Relaxed surfaces of TaSi3NbGe (P4mm)

Miller indices refer to the conventional cell with roughly a = 3.3 Å, c = 8.3 Å. A slab's termination, or an adsorbate's site, needn't be the most stable one. Unless it was free, the lattice is the bulk crystal's, which may come from another functional.

A (001) slab (2 Ge, 2 Nb, 6 Si and 2 Ta atoms), relaxed in r2SCAN with the first 4 atoms held:
12
Lattice="3.2976 0 0 0 3.2976 0 0 0 30.0005" pbc="T T F"
Nb 1.649 1.649 12.863
Ge 0 0 14.289
Si 1.649 1.649 15.712
Ta 0 0 17.051
Si 1.649 1.649 7.723
Ta 0 0 8.81
Si 1.649 1.649 10.214
Si 0 0 11.49
Si 1.649 1.649 18.412
Si 0 0 19.719
Nb 1.649 1.649 21.099
Ge 0 0 22.327

A (101) slab (5 Ge, 5 Nb, 15 Si and 5 Ta atoms), relaxed in r2SCAN with the first 10 atoms held:
30
Lattice="3.2976 0 0 0 8.8955 0 0 0 29.2096" pbc="T T F"
Si 0 0.054 12.534
Si 1.649 4.596 12.572
Ge 0 2.663 13.576
Si 1.649 7.11 13.575
Nb 1.649 0.728 14.578
Ta 0 5.228 14.6
Si 1.649 3.373 15.634
Si 0 7.727 15.597
Ge 0 1.441 16.638
Si 1.649 5.888 16.638
Ge 0 5.106 7.563
Si 1.649 0.609 7.745
Nb 1.649 3.131 8.463
Ta 0 7.615 8.51
Si 0 1.301 9.455
Si 1.649 5.814 9.457
Ge 0 3.891 10.512
Si 1.649 8.342 10.525
Nb 1.649 1.952 11.517
Ta 0 6.452 11.52
Ta 0 4.001 17.668
Nb 1.649 8.398 17.651
Si 1.649 2.136 18.696
Si 0 6.497 18.662
Ge 0 0.203 19.736
Si 1.649 4.65 19.713
Ta 0 2.836 20.686
Nb 1.649 7.234 20.709
Si 0 5.333 21.44
Si 1.649 0.921 21.538

A (102) slab (5 Ge, 5 Nb, 15 Si and 5 Ta atoms), relaxed in r2SCAN with the first 11 atoms held:
30
Lattice="3.2976 0 0 0 10.5713 0 0 0 27.3224" pbc="T T F"
Ge 0 2.241 11.316
Nb 1.649 0.098 11.715
Si 0 8.56 12.141
Si 1.649 6.497 12.604
Ta 0 4.4 13.04
Si 1.649 2.324 13.492
Ge 0 0.184 13.893
Nb 1.649 8.612 14.292
Si 0 6.502 14.718
Si 1.649 4.44 15.181
Ta 0 2.342 15.617
Si 1.649 10.502 7.645
Ta 0 8.478 7.973
Si 1.649 6.505 8.408
Ge 0 4.27 8.798
Nb 1.649 2.119 9.134
Si 0 0.061 9.522
Si 1.649 8.559 10.054
Ta 0 6.448 10.444
Si 1.649 4.384 10.905
Si 1.649 0.265 16.068
Ge 0 8.681 16.459
Nb 1.649 6.554 16.908
Si 0 4.447 17.294
Si 1.649 2.364 17.789
Ta 0 0.311 18.181
Si 1.649 8.763 18.471
Ge 0 6.642 19.087
Nb 1.649 4.506 19.381
Si 0 2.48 19.658

A (110) slab (5 Ge, 5 Nb, 15 Si and 5 Ta atoms), relaxed in r2SCAN:
30
Lattice="4.6635 0 0 0 8.2617 0 0 0 24.227" pbc="T T F"
Ge 0 5.389 7.347
Si 2.332 7.19 7.304
Nb 2.332 4.006 7.434
Si 2.332 1.381 7.533
Ta 0 0.014 7.602
Si 0 2.64 7.618
Ge 2.332 5.468 9.709
Si 0 1.361 9.843
Si 2.332 2.71 9.784
Nb 0 4.078 9.777
Si 0 6.908 9.776
Ta 2.332 8.251 9.778
Si 2.332 1.368 12.113
Si 0 2.7 12.113
Nb 2.332 4.077 12.113
Ge 0 5.482 12.113
Si 2.332 6.897 12.113
Ta 0 8.247 12.113
Si 0 1.361 14.384
Si 2.332 2.71 14.443
Ta 2.332 8.251 14.449
Nb 0 4.078 14.45
Ge 2.332 5.468 14.518
Si 0 6.908 14.451
Ta 0 0.014 16.625
Si 0 2.64 16.608
Si 2.332 1.381 16.694
Nb 2.332 4.006 16.793
Ge 0 5.389 16.88
Si 2.332 7.19 16.923
